Relaxed surfaces of Zr2Ta3Si4 (P21/c)

Miller indices refer to the conventional cell with roughly a = 6.9 Å, b = 6.9 Å, c = 6.7 Å, beta = 109.2°. A slab's termination, or an adsorbate's site, needn't be the most stable one. Unless it was free, the lattice is the bulk crystal's, which may come from another functional.

A (010) slab with Si4TaZr4 beyond the crystal's formula (Si12Ta7Zr8), relaxed in r2SCAN:
27
Lattice="6.7027 0 0 2.2614 6.4687 0 0 0 24.2717" pbc="T T F"
Zr 6.854 4.974 7.363
Zr 4.421 1.911 7.795
Si 4.689 6.435 7.827
Si 2.357 3.788 8.302
Ta 6.688 0.006 8.781
Si 6.79 2.717 8.785
Si 6.431 6.354 9.581
Ta 2.237 1.601 9.927
Zr 4.486 4.445 9.912
Ta 5.564 1.611 10.898
Zr 7.866 4.432 10.932
Si 3.107 6.415 11.284
Si 3.346 2.736 11.907
Ta 3.351 0 12.136
Si 5.619 3.733 12.365
Si 5.857 0.054 12.988
Zr 1.098 2.036 13.34
Ta 3.4 4.858 13.374
Ta 6.727 4.868 14.345
Zr 4.478 2.024 14.36
Si 2.533 0.115 14.691
Si 2.174 3.752 15.487
Ta 2.276 6.463 15.491
Si 6.607 2.681 15.97
Si 4.275 0.034 16.445
Zr 4.543 4.558 16.477
Zr 2.11 1.495 16.909

A (010) slab with Si6Ta2Zr4 beyond the crystal's formula (Si14Ta8Zr8), relaxed in r2SCAN:
30
Lattice="6.7027 0 0 2.2614 6.4687 0 0 0 25.7533" pbc="T T F"
Si 2.252 3.757 7.52
Zr 6.622 0.026 7.677
Si 6.819 2.828 7.884
Si 6.383 6.352 8.569
Ta 2.233 1.599 8.976
Zr 4.482 4.4 8.972
Ta 5.598 1.614 9.924
Zr 7.841 4.461 10.052
Si 3.109 6.393 10.257
Si 3.357 2.725 10.903
Ta 3.35 0.003 11.185
Si 5.607 3.724 11.41
Si 5.868 0.066 12.011
Zr 1.123 2.001 12.336
Ta 3.401 4.862 12.367
Zr 4.475 2.001 13.418
Ta 6.752 4.862 13.386
Si 2.517 0.066 13.743
Si 2.256 3.724 14.343
Ta 6.702 0.003 14.568
Si 6.708 2.725 14.85
Si 6.461 6.393 15.497
Zr 4.489 4.461 15.702
Ta 2.247 1.614 15.829
Ta 5.584 1.599 16.777
Zr 7.834 4.4 16.782
Si 3.032 6.352 17.184
Si 3.467 2.828 17.869
Zr 3.271 0.026 18.076
Si 5.603 3.757 18.233

A (010) slab with Si6Ta2Zr2 beyond the crystal's formula (Si14Ta8Zr6), relaxed in r2SCAN:
28
Lattice="6.7027 0 0 2.2614 6.4687 0 0 0 25.2766" pbc="T T F"
Si 6.779 2.853 7.783
Si 2.308 6.354 7.929
Si 6.453 6.391 8.242
Ta 2.109 1.497 8.695
Zr 4.549 4.521 8.721
Ta 5.551 1.616 9.708
Zr 7.876 4.463 9.806
Si 3.103 6.427 10.163
Si 3.297 2.76 10.568
Ta 3.354 0.011 10.898
Si 5.607 3.738 11.144
Si 5.853 0.065 11.81
Zr 1.118 2.023 12.133
Ta 3.4 4.843 12.137
Zr 4.469 2.023 13.144
Ta 6.751 4.843 13.14
Si 2.502 0.065 13.466
Si 2.256 3.738 14.133
Ta 6.705 0.011 14.379
Si 6.648 2.76 14.709
Si 6.454 6.427 15.114
Zr 4.525 4.463 15.47
Ta 2.2 1.616 15.569
Ta 5.46 1.497 16.581
Zr 7.9 4.521 16.556
Si 3.101 6.391 17.034
Si 5.659 6.354 17.348
Si 3.428 2.853 17.494

A (010) slab with Si8Ta2Zr2 beyond the crystal's formula (Si16Ta8Zr6), relaxed in r2SCAN:
30
Lattice="6.7027 0 0 2.2614 6.4687 0 0 0 25.7533" pbc="T T F"
Si 2.164 3.777 7.457
Si 6.728 3.126 7.956
Si 2.323 6.187 8.154
Si 6.405 6.351 8.529
Ta 2.122 1.55 8.918
Zr 4.483 4.462 8.947
Ta 5.642 1.602 9.873
Zr 7.878 4.475 10.14
Si 3.137 6.413 10.4
Si 3.347 2.71 10.845
Ta 3.372 0.001 11.143
Si 5.601 3.703 11.389
Si 5.866 0.077 12.042
Zr 1.126 2.02 12.362
Ta 3.413 4.826 12.381
Zr 4.478 2.02 13.391
Ta 6.764 4.826 13.373
Si 2.514 0.077 13.712
Si 2.25 3.703 14.364
Ta 0.02 0.001 14.61
Si 6.699 2.71 14.908
Si 6.488 6.413 15.353
Zr 4.526 4.475 15.613
Ta 2.291 1.602 15.88
Ta 5.473 1.55 16.835
Zr 7.834 4.462 16.807
Si 3.053 6.351 17.225
Si 5.675 6.187 17.599
Si 3.377 3.126 17.798
Si 5.515 3.777 18.297

A (010) slab with Si6 beyond the crystal's formula (Si30Ta18Zr12), relaxed in r2SCAN:
60
Lattice="6.8526 0 0 2.4288 12.6545 0 0 0 25.7533" pbc="T T F"
Si 1.38 3.95 7.524
Si 6.124 10.302 7.471
Si 3.135 2.342 7.848
Ta 5.755 3.096 7.894
Si 7.424 8.48 7.963
Si 3.796 9.661 8.167
Si 6.69 0.762 8.528
Si 4.495 7.155 8.533
Ta 3.517 4.762 8.904
Zr 6.904 5.927 8.93
Ta 8.23 10.948 8.944
Zr 4.721 12.241 8.986
Ta 4.603 1.573 9.916
Ta 2.374 7.993 9.884
Zr 1.131 2.747 10.032
Zr 5.776 9.138 10.158
Si 5.503 4.002 10.28
Si 3.314 10.35 10.423
Si 2.064 5.443 10.837
Si 6.729 11.737 10.887
Ta 4.634 6.356 11.148
Ta 6.848 0.002 11.176
Si 2.588 0.899 11.408
Si 7.257 7.229 11.379
Si 5.953 2.352 12.028
Si 3.74 8.68 12.046
Zr 3.465 3.561 12.315
Ta 6.895 4.776 12.337
Zr 8.126 9.887 12.386
Ta 4.704 11.112 12.416
Zr 4.584 0.399 13.435
Ta 1.147 1.618 13.395
Zr 2.366 6.72 13.375
Ta 5.813 7.945 13.36
Si 4.841 5.509 13.691
Si 2.643 11.849 13.748
Si 1.495 4.072 14.337
Si 6.136 10.384 14.386
Ta 5.732 3.193 14.581
Ta 3.538 9.495 14.611
Si 3.168 2.288 14.887
Si 7.837 8.566 14.898
Si 4.419 7.174 15.341
Si 6.613 0.852 15.47
Zr 6.883 5.972 15.583
Zr 4.668 12.245 15.737
Ta 3.466 4.821 15.843
Ta 8.147 11.072 15.86
Ta 4.618 1.615 16.834
Zr 1.16 2.778 16.803
Ta 2.491 7.774 16.826
Zr 5.82 9.071 16.793
Si 5.592 4.002 17.209
Si 3.374 10.257 17.255
Si 4.902 6.473 17.598
Si 1.684 5.314 17.78
Si 6.671 11.855 17.911
Ta 2.442 12.609 17.864
Si 2.49 0.815 18.228
Si 7.225 7.125 18.281

A (010) slab with Si6Ta2Zr2 beyond the crystal's formula (Si30Ta20Zr14), relaxed in r2SCAN:
64
Lattice="6.7027 0 0 -2.1799 12.9375 0 0 0 27.6167" pbc="T T F"
Zr 1.247 4.538 7.785
Si 3.094 6.476 7.791
Si 3.274 2.622 8.368
Si -0.909 9.071 8.446
Si 5.587 3.711 8.734
Ta 5.556 6.457 8.731
Si 1.14 10.185 8.785
Ta 1.178 12.935 8.845
Si 5.897 0.095 9.446
Si 1.398 6.685 9.432
Zr 1.094 2.018 9.932
Ta 3.385 4.843 9.879
Zr 3.451 8.488 9.861
Ta -1.032 11.323 9.872
Zr 4.437 1.986 10.911
Ta 0.06 4.868 10.858
Ta 2.272 11.348 10.854
Zr 0.039 8.473 11.013
Si 2.463 0.054 11.242
Si 4.765 6.515 11.228
Si 4.519 10.216 11.817
Si 2.258 3.726 11.856
Ta 2.255 6.468 12.089
Ta 4.501 12.936 12.106
Si -0.023 2.751 12.329
Si 2.283 9.208 12.325
Si -0.24 6.4 12.959
Si 1.994 12.874 12.955
Ta 2.198 1.609 13.311
Zr 4.499 4.454 13.251
Ta 4.484 8.082 13.301
Zr 0.047 10.926 13.276
Ta 5.55 1.609 14.306
Ta 1.132 8.082 14.316
Zr 3.399 10.926 14.341
Zr 1.148 4.454 14.366
Si 3.111 6.4 14.658
Si -1.357 12.874 14.661
Si 3.328 2.751 15.287
Si -1.069 9.208 15.292
Ta 5.606 6.468 15.528
Ta 1.149 12.936 15.511
Si 5.609 3.726 15.761
Si 1.168 10.216 15.8
Si 5.815 0.054 16.374
Si 1.413 6.515 16.389
Zr 3.39 8.473 16.604
Zr 1.086 1.986 16.706
Ta 3.411 4.868 16.759
Ta -1.079 11.348 16.763
Zr 4.445 2.018 17.685
Ta 0.034 4.843 17.738
Ta 2.319 11.323 17.745
Zr 0.1 8.488 17.756
Si 2.546 0.095 18.171
Si 4.75 6.685 18.184
Si 4.491 10.185 18.832
Ta -2.173 12.935 18.772
Si 2.236 3.711 18.883
Ta 2.205 6.457 18.886
Si -0.078 2.622 19.249
Si 2.442 9.071 19.17
Zr 4.599 4.538 19.832
Si -0.257 6.476 19.826

A (010) slab with Si2Zr4 beyond the crystal's formula (Si14Ta9Zr10), relaxed in r2SCAN:
33
Lattice="6.7027 0 0 2.2614 6.4687 0 0 0 26.979" pbc="T T F"
Si 5.903 0.179 7.431
Zr 3.348 4.807 7.721
Zr 1.116 2.044 7.996
Ta 6.855 4.904 8.846
Zr 4.451 1.972 8.961
Si 2.511 0.022 9.133
Si 2.3 3.711 9.803
Ta 2.268 6.463 10.079
Si 6.684 2.784 10.301
Si 6.442 6.408 10.893
Zr 4.487 4.463 11.242
Ta 2.199 1.596 11.275
Ta 5.552 1.603 12.273
Zr 7.841 4.468 12.304
Si 3.101 6.407 12.63
Si 3.345 2.74 13.255
Ta 3.351 0 13.49
Si 5.619 3.728 13.724
Si 5.863 0.062 14.349
Zr 1.123 2 14.675
Ta 3.412 4.866 14.706
Zr 4.477 2.006 15.737
Ta 6.765 4.873 15.704
Si 2.522 0.061 16.086
Si 2.28 3.684 16.678
Ta 6.696 0.006 16.9
Si 6.664 2.758 17.176
Si 6.453 6.447 17.846
Zr 4.513 4.497 18.018
Ta 2.109 1.565 18.133
Zr 7.848 4.425 18.983
Zr 5.616 1.661 19.258
Si 3.061 6.29 19.548

A (010) slab with Si2 beyond the crystal's formula (Si26Ta18Zr12), relaxed in r2SCAN:
56
Lattice="6.7027 0 0 -2.1799 12.9375 0 0 0 25.7533" pbc="T T F"
Si 3.464 2.57 7.507
Ta 1.225 12.882 7.907
Si 5.546 3.526 7.973
Si 0.999 10.235 7.997
Si 5.908 0.171 8.541
Si 1.515 6.52 8.545
Zr 1.191 2.072 8.977
Ta 3.41 4.763 8.97
Zr 3.261 8.49 9.02
Ta -1.018 11.447 8.998
Ta -0.005 4.883 9.829
Ta 2.334 11.348 9.94
Zr 0.039 8.487 9.988
Zr 4.449 1.979 10.116
Si 4.749 6.55 10.211
Si 2.518 0.081 10.327
Si 4.553 10.168 10.849
Si 2.241 3.771 10.93
Ta 0.017 0.006 11.17
Ta 2.268 6.477 11.199
Si 0.006 2.787 11.391
Si 2.231 9.216 11.417
Si -0.267 6.42 11.956
Si 2.022 12.872 12.05
Zr 4.469 4.5 12.345
Ta 2.215 1.632 12.377
Ta 4.443 8.065 12.366
Zr 0.064 10.929 12.352
Ta 5.566 1.632 13.376
Zr 1.117 4.5 13.408
Ta 1.092 8.065 13.387
Zr 3.416 10.929 13.401
Si -1.33 12.872 13.703
Si 3.084 6.42 13.797
Si -1.12 9.216 14.336
Si 3.358 2.787 14.362
Ta 3.368 0.006 14.584
Ta -1.083 6.477 14.555
Si 5.592 3.771 14.823
Si 1.202 10.168 14.904
Si 5.869 0.081 15.426
Si 1.398 6.55 15.542
Zr 1.098 1.979 15.637
Zr 3.39 8.487 15.765
Ta -1.017 11.348 15.813
Ta 3.346 4.883 15.925
Zr -0.09 8.49 16.733
Zr 4.542 2.072 16.776
Ta 0.059 4.763 16.784
Ta 2.334 11.447 16.755
Si 2.556 0.171 17.212
Si 4.866 6.52 17.209
Si 2.195 3.526 17.781
Si 4.351 10.235 17.756
Ta -2.127 12.882 17.847
Si 0.112 2.57 18.246

A (010) slab with Si4TaZr4 beyond the crystal's formula (Si24Ta16Zr14), relaxed in r2SCAN:
54
Lattice="6.8526 0 0 2.4288 12.6545 0 0 0 24.2717" pbc="T T F"
Zr 2.532 7.816 7.351
Ta 4.811 1.498 7.626
Zr 0.995 2.746 7.775
Si 5.362 3.994 7.839
Zr 5.687 9.107 7.784
Si 3.194 10.346 7.816
Si 2.13 5.344 8.298
Si 6.751 11.712 8.271
Ta 6.831 0.037 8.776
Si 2.602 0.829 8.768
Ta 4.64 6.333 8.776
Si 7.228 7.133 8.77
Si 3.69 8.677 9.567
Si 5.938 2.376 9.652
Zr 3.458 3.537 9.905
Ta 6.891 4.754 9.933
Zr 8.093 9.892 9.895
Ta 4.669 11.072 9.912
Zr 4.564 0.363 10.932
Ta 1.163 1.6 10.915
Zr 2.351 6.688 10.929
Ta 5.782 7.934 10.888
Si 4.863 5.507 11.285
Si 2.651 11.839 11.276
Si 1.48 4.069 11.915
Si 6.105 10.402 11.892
Ta 3.527 9.484 12.113
Ta 5.754 3.17 12.159
Si 3.177 2.253 12.38
Si 7.802 8.586 12.357
Si 6.631 0.816 12.996
Si 4.418 7.147 12.987
Zr 6.93 5.966 13.342
Zr 4.718 12.291 13.34
Ta 3.499 4.72 13.384
Ta 8.118 11.055 13.357
Ta 2.391 7.901 14.339
Ta 4.612 1.582 14.36
Zr 1.188 2.762 14.377
Zr 5.823 9.118 14.367
Si 3.344 10.279 14.62
Si 5.592 3.977 14.705
Si 2.054 5.521 15.501
Ta 4.642 6.322 15.495
Si 6.68 11.825 15.504
Ta 2.451 12.617 15.496
Si 2.531 0.942 16
Si 7.152 7.31 15.974
Si 3.919 8.66 16.433
Si 6.088 2.309 16.456
Zr 3.595 3.547 16.487
Zr 8.287 9.909 16.497
Ta 4.47 11.156 16.646
Zr 6.75 4.838 16.921

A (010) slab with Si4Ta2Zr2 beyond the crystal's formula (Si16Ta11Zr8), relaxed in r2SCAN:
35
Lattice="6.7027 0 0 2.2614 6.4687 0 0 0 28.2254" pbc="T T F"
Si 5.433 3.572 7.626
Si 5.957 0.096 8.069
Zr 1.04 2.032 8.548
Ta 3.439 4.884 8.535
Ta 6.744 4.881 9.362
Zr 4.46 1.978 9.606
Si 2.521 0.075 9.771
Si 2.274 3.714 10.392
Ta 2.281 6.459 10.711
Si 6.695 2.775 10.932
Si 6.449 6.392 11.518
Ta 2.203 1.609 11.891
Zr 4.477 4.462 11.878
Ta 5.554 1.6 12.899
Zr 7.851 4.464 12.939
Si 3.106 6.412 13.255
Si 3.347 2.74 13.88
Ta 3.351 0 14.113
Si 5.617 3.729 14.346
Si 5.858 0.057 14.97
Zr 1.113 2.004 15.286
Ta 3.41 4.869 15.327
Zr 4.488 2.007 16.348
Ta 6.761 4.86 16.335
Si 2.516 0.077 16.707
Si 2.269 3.693 17.293
Ta 6.683 0.01 17.514
Si 6.69 2.755 17.834
Si 6.443 6.393 18.455
Zr 4.504 4.491 18.62
Ta 2.22 1.588 18.863
Ta 5.525 1.584 19.691
Zr 7.924 4.436 19.677
Si 3.007 6.373 20.156
Si 3.531 2.897 20.6

A (010) slab with Si2Ta beyond the crystal's formula (Si30Ta22Zr14), relaxed in r2SCAN:
66
Lattice="6.7027 0 0 -2.1799 12.9375 0 0 0 27.6973" pbc="T T F"
Ta 5.493 1.441 7.655
Si 0.941 0.083 7.843
Zr 3.467 11.065 7.807
Si 3.394 2.689 8.395
Si -1.162 9.099 8.359
Ta 3.408 0 8.772
Si 5.553 3.77 8.76
Si 1.153 10.129 8.757
Ta -1.088 6.476 8.878
Si 1.441 6.579 9.484
Si 5.925 0.059 9.663
Zr 1.129 2.038 9.886
Ta 3.37 4.896 9.901
Ta -1.008 11.294 9.908
Zr 3.366 8.497 9.96
Ta 0.019 4.89 10.897
Ta 2.295 11.303 10.915
Zr 4.474 2.024 10.967
Zr -0.009 8.459 10.953
Si 2.511 0.055 11.265
Si 4.73 6.527 11.275
Si 2.259 3.749 11.851
Si 4.524 10.196 11.891
Ta 2.244 6.467 12.142
Ta 0.01 -0.001 12.162
Si 0.001 2.746 12.362
Si 2.243 9.196 12.375
Si -0.262 6.401 12.994
Si 2.025 12.877 12.988
Ta 2.218 1.622 13.335
Zr 4.49 4.449 13.309
Ta 4.465 8.067 13.348
Zr 0.061 10.917 13.3
Ta 1.114 8.067 14.349
Ta 5.569 1.622 14.362
Zr 1.138 4.449 14.388
Zr 3.412 10.917 14.398
Si 3.089 6.401 14.704
Si -1.326 12.877 14.709
Si 3.352 2.746 15.335
Si -1.108 9.196 15.323
Ta 3.361 -0.001 15.536
Ta 5.595 6.467 15.555
Si 5.61 3.749 15.847
Si 1.172 10.196 15.806
Si 5.863 0.055 16.432
Si 1.378 6.527 16.422
Zr 1.122 2.024 16.731
Zr 3.342 8.459 16.744
Ta 3.37 4.89 16.8
Ta -1.057 11.303 16.782
Zr 0.015 8.497 17.737
Zr 4.48 2.038 17.811
Ta 0.018 4.896 17.796
Ta 2.344 11.294 17.789
Si 2.574 0.059 18.034
Si 4.793 6.579 18.214
Ta 2.263 6.476 18.819
Ta 0.057 0 18.925
Si 2.202 3.77 18.937
Si 4.504 10.129 18.94
Si 0.043 2.689 19.303
Si 2.189 9.099 19.338
Si 4.293 0.083 19.854
Zr 0.116 11.065 19.891
Ta 2.141 1.441 20.042

A (010) slab with Si2Ta beyond the crystal's formula (Si14Ta10Zr6), relaxed in r2SCAN:
30
Lattice="6.7027 0 0 2.2614 6.4687 0 0 0 25.7533" pbc="T T F"
Si 2.187 3.849 7.541
Ta 6.673 0.003 7.905
Si 6.781 2.754 7.856
Si 6.415 6.348 8.526
Ta 2.213 1.591 8.946
Zr 4.48 4.427 8.959
Ta 5.6 1.587 9.916
Zr 7.849 4.482 10.047
Si 3.138 6.395 10.302
Si 3.353 2.726 10.881
Ta 3.364 0 11.173
Si 5.607 3.723 11.395
Si 5.869 0.066 12.031
Zr 1.119 2.01 12.337
Ta 3.399 4.85 12.376
Zr 4.47 2.01 13.416
Ta 6.75 4.85 13.377
Si 2.518 0.066 13.722
Si 2.256 3.723 14.358
Ta 0.013 0 14.581
Si 6.704 2.726 14.873
Si 6.49 6.395 15.452
Zr 4.498 4.482 15.706
Ta 2.248 1.587 15.837
Ta 5.564 1.591 16.808
Zr 7.831 4.427 16.794
Si 3.063 6.348 17.228
Ta 3.322 0.003 17.848
Si 3.43 2.754 17.897
Si 5.538 3.849 18.212
